Relaxed structures: Fm-3m SrO(100) on Cmcm CaPtO3(110)

6 cells of SrO(100) on 2 of CaPtO3(110), with [001] along [1-10]; the film is strained by +0.4% and −4.7% in the plane and +1.5% along its normal. The learned potential PET-MAD placed the film on the substrate, for up to three pairs of terminations. DFT then relaxed up to 6 Å on each side of the interface, with the rest of the substrate held and the rest of the film rigid, and the same atoms of each slab alone.

The interface (32 Ca, 138 O, 32 Pt and 42 Sr atoms), relaxed in r2SCAN+rVV10:
244
Lattice="5.169 0 0 0 14.7138 0 0 0 56" pbc="T T F"
O 3.294 3.848 7.43
O 3.296 7.208 7.43
O 3.294 11.205 7.43
O 3.296 14.565 7.43
Ca 4.43 1.849 7.852
Ca 4.43 9.206 7.852
O 1.185 5.524 8.146
O 1.185 12.881 8.146
Pt 1.821 3.723 8.607
Pt 1.823 7.325 8.606
Pt 1.821 11.08 8.607
Pt 1.823 14.682 8.606
O 2.482 1.846 8.903
Ca 4.245 5.526 8.875
O 2.482 9.203 8.903
Ca 4.245 12.883 8.875
O 5.115 0.323 9.648
O 5.117 3.361 9.647
O 5.115 7.68 9.648
O 5.117 10.718 9.647
O 2.249 3.977 10.529
O 2.246 7.058 10.528
O 2.249 11.333 10.529
O 2.246 14.415 10.528
Ca 3.471 1.84 10.89
Ca 3.471 9.197 10.89
O 4.982 5.518 11.201
O 4.982 12.875 11.201
Pt 0.562 3.679 11.564
Pt 0.561 7.355 11.564
Pt 0.562 11.036 11.564
Pt 0.561 14.712 11.564
O 1.331 1.838 11.839
O 1.331 9.195 11.839
Ca 2.967 5.518 12.26
Ca 2.967 12.875 12.26
O 4.042 0.347 12.679
O 4.042 3.331 12.679
O 4.042 7.704 12.679
O 4.042 10.688 12.679
O 1.294 4.026 13.452
O 1.294 7.009 13.452
O 1.294 11.383 13.452
O 1.294 14.366 13.452
Ca 2.44 1.839 13.817
Ca 2.44 9.196 13.817
O 3.996 5.518 14.314
O 3.996 12.875 14.314
Pt 4.775 0 14.562
Pt 4.775 3.679 14.562
Pt 4.775 7.357 14.562
Pt 4.775 11.035 14.562
O 0.385 1.839 14.811
O 0.385 9.196 14.811
Ca 1.94 5.518 15.307
Ca 1.94 12.875 15.307
O 3.087 0.347 15.673
O 3.087 3.331 15.673
O 3.087 7.704 15.673
O 3.087 10.688 15.673
O 0.339 4.026 16.445
O 0.339 7.009 16.445
O 0.339 11.383 16.445
O 0.339 14.366 16.445
Ca 1.485 1.839 16.811
Ca 1.485 9.196 16.811
O 3.041 5.518 17.307
O 3.041 12.875 17.307
Pt 3.82 0 17.556
Pt 3.82 3.679 17.556
Pt 3.82 7.357 17.556
Pt 3.82 11.035 17.556
O 4.599 1.839 17.804
O 4.599 9.196 17.804
Ca 0.986 5.518 18.3
Ca 0.986 12.875 18.3
O 2.132 0.347 18.666
O 2.132 3.331 18.666
O 2.132 7.704 18.666
O 2.132 10.688 18.666
O 4.553 4.026 19.439
O 4.553 7.009 19.439
O 4.553 11.383 19.439
O 4.553 14.366 19.439
Ca 0.53 1.839 19.804
Ca 0.53 9.196 19.804
O 2.086 5.518 20.3
O 2.086 12.875 20.3
Pt 2.865 0 20.549
Pt 2.865 3.679 20.549
Pt 2.865 7.357 20.549
Pt 2.865 11.035 20.549
O 3.644 1.839 20.797
O 3.644 9.196 20.797
Ca 0.03 5.518 21.294
Ca 0.03 12.875 21.294
O 1.177 0.347 21.659
O 1.177 3.331 21.659
O 1.177 7.704 21.659
O 1.177 10.688 21.659
O 3.598 4.026 22.432
O 3.598 7.009 22.432
O 3.598 11.383 22.432
O 3.598 14.366 22.432
Ca 4.744 1.839 22.798
Ca 4.744 9.196 22.798
O 1.131 5.518 23.294
O 1.131 12.875 23.294
Pt 1.91 0 23.542
Pt 1.91 3.679 23.542
Pt 1.91 7.357 23.542
Pt 1.91 11.035 23.542
O 2.689 1.839 23.791
O 2.689 9.196 23.791
Ca 4.245 5.518 24.287
Ca 4.245 12.875 24.287
O 0.222 0.347 24.653
O 0.222 3.331 24.653
O 0.222 7.704 24.653
O 0.222 10.688 24.653
O 2.654 4.034 25.409
O 2.622 7.028 25.443
O 2.622 11.363 25.443
O 2.654 14.358 25.409
Ca 3.779 1.839 25.77
Ca 3.705 9.196 25.852
O 0.171 5.514 26.276
O 0.171 12.877 26.276
Pt 0.969 3.679 26.503
Pt 0.969 14.712 26.503
Pt 0.933 7.353 26.562
Pt 0.933 11.038 26.563
O 1.736 1.839 26.771
O 1.686 9.196 26.923
Ca 3.244 5.518 27.266
Ca 3.244 12.873 27.266
O 4.472 0.341 27.538
O 4.473 3.337 27.539
O 4.43 7.653 27.642
O 4.43 10.738 27.642
O 1.723 3.985 28.36
O 1.722 14.405 28.36
O 1.584 6.997 28.461
O 1.584 11.393 28.461
Ca 2.778 1.837 28.833
O 4.347 5.42 29.235
Ca 2.442 9.195 29.192
O 4.348 12.969 29.235
Pt 0 0.091 29.493
Pt 0 3.584 29.491
Pt 4.939 7.302 29.535
Pt 4.939 11.087 29.535
O 0.788 1.838 29.965
O 0.325 9.195 30.021
Ca 2.352 5.238 30.276
Ca 2.352 13.151 30.276
O 3.593 0.364 30.558
O 3.594 3.311 30.558
O 3.313 7.493 30.578
O 3.313 10.896 30.578
Sr 2.312 1.836 32.291
Sr 4.747 9.193 32.473
O 2.124 4.44 32.554
O 2.124 13.946 32.555
Sr 4.793 4.268 32.783
Sr 4.793 14.119 32.783
Sr 2.285 11.501 32.95
O 4.97 6.738 32.959
Sr 2.285 6.886 32.95
O 4.97 11.648 32.959
O 4.875 1.836 33.051
O 2.165 9.193 33.085
Sr 4.82 1.836 35.437
Sr 2.214 4.252 35.382
O 4.786 4.302 35.378
Sr 4.835 6.769 35.439
Sr 4.835 11.617 35.439
Sr 2.214 14.134 35.381
O 4.786 14.084 35.378
O 2.244 1.836 35.509
O 2.264 6.711 35.457
Sr 2.214 9.193 35.507
O 4.784 9.193 35.545
O 2.264 11.675 35.457
Sr 2.231 1.836 38.046
O 4.815 1.836 38.046
O 2.231 4.288 38.046
Sr 4.815 4.288 38.046
Sr 2.231 6.74 38.046
O 4.815 6.74 38.046
O 2.231 9.193 38.046
Sr 4.815 9.193 38.046
Sr 2.231 11.645 38.046
O 4.815 11.645 38.046
O 2.231 14.097 38.046
Sr 4.815 14.097 38.046
O 2.231 1.836 40.658
Sr 4.815 1.836 40.658
Sr 2.231 4.288 40.658
O 4.815 4.288 40.658
O 2.231 6.74 40.658
Sr 4.815 6.74 40.658
Sr 2.231 9.193 40.658
O 4.815 9.193 40.658
O 2.231 11.645 40.658
Sr 4.815 11.645 40.658
Sr 2.231 14.097 40.658
O 4.815 14.097 40.658
Sr 2.231 1.836 43.27
O 4.815 1.836 43.27
O 2.231 4.288 43.27
Sr 4.815 4.288 43.27
Sr 2.231 6.74 43.27
O 4.815 6.74 43.27
O 2.231 9.193 43.27
Sr 4.815 9.193 43.27
Sr 2.231 11.645 43.27
O 4.815 11.645 43.27
O 2.231 14.097 43.27
Sr 4.815 14.097 43.27
O 2.228 1.835 45.876
Sr 4.817 1.834 45.881
Sr 2.232 4.287 45.881
O 4.812 4.287 45.876
O 2.228 6.739 45.876
Sr 4.817 6.739 45.881
Sr 2.232 9.191 45.881
O 4.812 9.192 45.876
O 2.228 11.644 45.876
Sr 4.817 11.644 45.881
Sr 2.232 14.096 45.881
O 4.812 14.096 45.876
O 4.814 1.83 48.386
O 2.229 4.283 48.386
O 4.814 6.735 48.386
O 2.229 9.187 48.386
O 4.814 11.64 48.386
O 2.229 14.092 48.386
Sr 2.23 1.832 48.472
Sr 4.814 4.285 48.472
Sr 2.23 6.737 48.472
Sr 4.814 9.189 48.472
Sr 2.23 11.642 48.472
Sr 4.814 14.094 48.472

The strained slab of Fm-3m SrO(100) alone (42 O and 42 Sr atoms), relaxed in r2SCAN+rVV10:
84
Lattice="5.169 0 0 0 14.7138 0 0 0 28.8" pbc="T T F"
Sr 2.155 1.831 6.607
Sr 4.739 4.284 6.606
Sr 2.154 6.736 6.607
Sr 4.739 9.188 6.607
Sr 2.155 11.64 6.607
Sr 4.739 14.093 6.607
O 4.738 1.831 6.674
O 2.154 4.283 6.673
O 4.739 6.736 6.674
O 2.154 9.188 6.674
O 4.738 11.64 6.673
O 2.154 14.092 6.674
O 2.154 1.832 9.161
Sr 4.739 1.832 9.19
Sr 2.155 4.284 9.189
O 4.739 4.284 9.161
O 2.154 6.737 9.161
Sr 4.739 6.737 9.19
Sr 2.155 9.189 9.19
O 4.739 9.189 9.161
O 2.154 11.641 9.161
Sr 4.739 11.641 9.189
Sr 2.155 14.093 9.19
O 4.739 14.093 9.161
Sr 2.155 1.833 11.789
O 4.74 1.833 11.789
O 2.155 4.286 11.789
Sr 4.74 4.286 11.789
Sr 2.155 6.738 11.789
O 4.74 6.738 11.789
O 2.155 9.19 11.789
Sr 4.74 9.19 11.789
Sr 2.155 11.643 11.789
O 4.74 11.643 11.789
O 2.155 14.095 11.789
Sr 4.74 14.095 11.789
O 2.155 1.833 14.401
Sr 4.74 1.833 14.401
Sr 2.155 4.286 14.401
O 4.74 4.286 14.401
O 2.155 6.738 14.401
Sr 4.74 6.738 14.401
Sr 2.155 9.19 14.401
O 4.74 9.19 14.401
O 2.155 11.643 14.401
Sr 4.74 11.643 14.401
Sr 2.155 14.095 14.401
O 4.74 14.095 14.401
Sr 2.155 1.833 17.013
O 4.74 1.833 17.013
O 2.155 4.286 17.013
Sr 4.74 4.286 17.013
Sr 2.155 6.738 17.013
O 4.74 6.738 17.013
O 2.155 9.19 17.013
Sr 4.74 9.19 17.013
Sr 2.155 11.643 17.013
O 4.74 11.643 17.013
O 2.155 14.095 17.013
Sr 4.74 14.095 17.013
O 2.152 1.832 19.619
Sr 4.742 1.832 19.624
Sr 2.157 4.284 19.624
O 4.737 4.285 19.619
O 2.152 6.737 19.619
Sr 4.742 6.736 19.624
Sr 2.157 9.189 19.624
O 4.737 9.189 19.619
O 2.152 11.642 19.619
Sr 4.742 11.641 19.624
Sr 2.157 14.093 19.624
O 4.737 14.094 19.619
O 4.738 1.828 22.13
O 2.154 4.28 22.13
O 4.738 6.732 22.13
O 2.154 9.185 22.13
O 4.738 11.637 22.13
O 2.154 14.089 22.13
Sr 2.154 1.83 22.215
Sr 4.739 4.282 22.215
Sr 2.154 6.734 22.215
Sr 4.739 9.187 22.215
Sr 2.154 11.639 22.215
Sr 4.739 14.091 22.215

The interface (32 Ca, 138 O, 32 Pt and 42 Sr atoms), relaxed in r2SCAN+rVV10:
244
Lattice="5.169 0 0 0 14.7138 0 0 0 56" pbc="T T F"
O 0.733 0.929 7.051
O 0.733 8.285 7.051
O 3.147 4.321 7.608
O 3.147 11.678 7.608
Ca 4.322 2.398 7.721
Ca 4.322 9.755 7.721
O 0.853 5.71 8.306
O 0.853 13.067 8.306
Pt 1.425 0.264 8.671
Pt 1.645 3.95 8.736
Pt 1.425 7.621 8.671
Pt 1.645 11.307 8.736
O 2.377 2.01 8.844
O 2.377 9.367 8.844
Ca 4.006 5.598 9.326
Ca 4.006 12.955 9.326
O 5.011 3.416 9.799
O 5.011 10.773 9.799
O 5.018 0.347 9.877
O 5.018 7.704 9.877
O 2.223 3.99 10.64
O 2.263 7.033 10.57
O 2.223 11.347 10.64
O 2.263 14.39 10.57
Ca 3.392 1.832 10.909
Ca 3.392 9.189 10.909
O 4.973 5.515 11.437
O 4.973 12.872 11.437
Pt 0.545 3.674 11.708
Pt 0.584 7.351 11.718
Pt 0.545 11.031 11.708
Pt 0.584 14.708 11.718
O 1.341 1.837 11.945
O 1.341 9.194 11.945
Ca 2.92 5.553 12.418
Ca 2.92 12.91 12.418
O 4.042 0.347 12.811
O 4.042 3.331 12.811
O 4.042 7.704 12.811
O 4.042 10.688 12.811
O 1.294 4.026 13.584
O 1.294 7.009 13.584
O 1.294 11.383 13.584
O 1.294 14.366 13.584
Ca 2.44 1.839 13.949
Ca 2.44 9.196 13.949
O 3.996 5.518 14.446
O 3.996 12.875 14.446
Pt 4.775 0 14.694
Pt 4.775 3.679 14.694
Pt 4.775 7.357 14.694
Pt 4.775 11.035 14.694
O 0.385 1.839 14.943
O 0.385 9.196 14.943
Ca 1.94 5.518 15.439
Ca 1.94 12.875 15.439
O 3.087 0.347 15.805
O 3.087 3.331 15.805
O 3.087 7.704 15.805
O 3.087 10.688 15.805
O 0.339 4.026 16.577
O 0.339 7.009 16.577
O 0.339 11.383 16.577
O 0.339 14.366 16.577
Ca 1.485 1.839 16.943
Ca 1.485 9.196 16.943
O 3.041 5.518 17.439
O 3.041 12.875 17.439
Pt 3.82 0 17.688
Pt 3.82 3.679 17.688
Pt 3.82 7.357 17.688
Pt 3.82 11.035 17.688
O 4.599 1.839 17.936
O 4.599 9.196 17.936
Ca 0.986 5.518 18.432
Ca 0.986 12.875 18.432
O 2.132 0.347 18.798
O 2.132 3.331 18.798
O 2.132 7.704 18.798
O 2.132 10.688 18.798
O 4.553 4.026 19.57
O 4.553 7.009 19.57
O 4.553 11.383 19.57
O 4.553 14.366 19.57
Ca 0.53 1.839 19.936
Ca 0.53 9.196 19.936
O 2.086 5.518 20.432
O 2.086 12.875 20.432
Pt 2.865 0 20.681
Pt 2.865 3.679 20.681
Pt 2.865 7.357 20.681
Pt 2.865 11.035 20.681
O 3.644 1.839 20.93
O 3.644 9.196 20.93
Ca 0.03 5.518 21.426
Ca 0.03 12.875 21.426
O 1.177 0.347 21.791
O 1.177 3.331 21.791
O 1.177 7.704 21.791
O 1.177 10.688 21.791
O 3.598 4.026 22.564
O 3.598 7.009 22.564
O 3.598 11.383 22.564
O 3.598 14.366 22.564
Ca 4.744 1.839 22.93
Ca 4.744 9.196 22.93
O 1.131 5.518 23.426
O 1.131 12.875 23.426
Pt 1.91 0 23.674
Pt 1.91 3.679 23.674
Pt 1.91 7.357 23.674
Pt 1.91 11.035 23.674
O 2.689 1.839 23.923
O 2.689 9.196 23.923
Ca 4.245 5.518 24.419
Ca 4.245 12.875 24.419
O 0.222 0.347 24.785
O 0.222 3.331 24.785
O 0.222 7.704 24.785
O 0.222 10.688 24.785
O 2.645 6.995 25.537
O 2.657 11.396 25.541
O 2.639 14.377 25.548
O 2.642 4.013 25.571
Ca 3.792 9.179 25.889
Ca 3.767 1.797 25.954
O 0.179 5.51 26.431
O 0.182 12.884 26.427
Pt 0.956 7.353 26.627
Pt 0.97 11.042 26.634
Pt 0.951 0.012 26.651
Pt 0.97 3.674 26.684
O 1.723 9.196 26.857
O 1.73 1.845 26.961
Ca 3.327 5.491 27.487
Ca 3.312 12.853 27.503
O 4.439 10.701 27.621
O 4.441 7.698 27.73
O 4.442 0.304 27.809
O 4.488 3.346 27.799
O 1.747 7.011 28.432
O 1.744 14.415 28.445
O 1.706 11.338 28.528
O 1.698 3.962 28.592
Ca 2.863 9.131 28.818
Ca 2.716 1.769 29.076
O 4.435 5.443 29.555
Pt 0.17 7.256 29.62
Pt 0.045 10.751 29.649
O 4.38 12.644 29.571
Pt 0.151 14.382 29.641
Pt 5.127 3.483 29.708
O 0.927 9.061 29.995
O 0.673 1.643 30.123
Ca 2.512 5.172 30.684
O 3.725 10.086 30.729
Ca 2.457 11.966 30.724
O 3.538 3.071 30.77
O 1.142 6.791 31.176
O 1.099 13.804 31.207
Sr 2.423 8.524 32.638
Sr 5.168 1.121 32.713
O 2.307 11.107 32.946
O 2.754 5.904 33.003
Sr 4.949 10.963 33.105
Sr 0.023 6.056 33.219
Sr 2.696 3.45 33.306
O 0.19 3.564 33.309
O 2.566 1.135 33.398
O 5.03 8.546 33.38
Sr 2.347 13.534 33.438
O 4.848 13.423 33.494
Sr 0.001 3.561 35.816
O 2.595 3.618 35.835
O 5.152 6.035 35.798
Sr 2.561 6.082 35.765
Sr 5.079 8.509 35.801
Sr 2.461 10.911 35.762
O 5.043 10.962 35.775
Sr 2.532 1.151 35.874
O 2.488 8.501 35.895
O 2.437 13.379 35.904
Sr 5.034 13.431 35.89
O 5.122 1.151 35.969
O 2.513 1.143 38.443
Sr 5.098 1.143 38.443
Sr 2.513 3.595 38.443
O 5.098 3.595 38.443
O 2.513 6.047 38.443
Sr 5.098 6.047 38.443
Sr 2.513 8.5 38.443
O 5.098 8.5 38.443
O 2.513 10.952 38.443
Sr 5.098 10.952 38.443
Sr 2.513 13.404 38.443
O 5.098 13.404 38.443
Sr 2.513 1.143 41.055
O 5.098 1.143 41.055
O 2.513 3.595 41.055
Sr 5.098 3.595 41.055
Sr 2.513 6.047 41.055
O 5.098 6.047 41.055
O 2.513 8.5 41.055
Sr 5.098 8.5 41.055
Sr 2.513 10.952 41.055
O 5.098 10.952 41.055
O 2.513 13.404 41.055
Sr 5.098 13.404 41.055
O 2.513 1.143 43.666
Sr 5.098 1.143 43.666
Sr 2.513 3.595 43.666
O 5.098 3.595 43.666
O 2.513 6.047 43.666
Sr 5.098 6.047 43.666
Sr 2.513 8.5 43.666
O 5.098 8.5 43.666
O 2.513 10.952 43.666
Sr 5.098 10.952 43.666
Sr 2.513 13.404 43.666
O 5.098 13.404 43.666
Sr 2.515 1.141 46.278
O 5.095 1.142 46.273
O 2.51 3.594 46.273
Sr 5.099 3.594 46.278
Sr 2.515 6.046 46.278
O 5.095 6.046 46.273
O 2.51 8.499 46.273
Sr 5.099 8.498 46.278
Sr 2.515 10.95 46.278
O 5.095 10.951 46.273
O 2.51 13.403 46.273
Sr 5.099 13.403 46.278
O 2.512 1.137 48.783
O 5.096 3.59 48.783
O 2.512 6.042 48.783
O 5.096 8.494 48.783
O 2.512 10.946 48.783
O 5.096 13.399 48.783
Sr 5.097 1.139 48.869
Sr 2.512 3.592 48.869
Sr 5.097 6.044 48.869
Sr 2.512 8.496 48.869
Sr 5.097 10.948 48.869
Sr 2.512 13.401 48.869
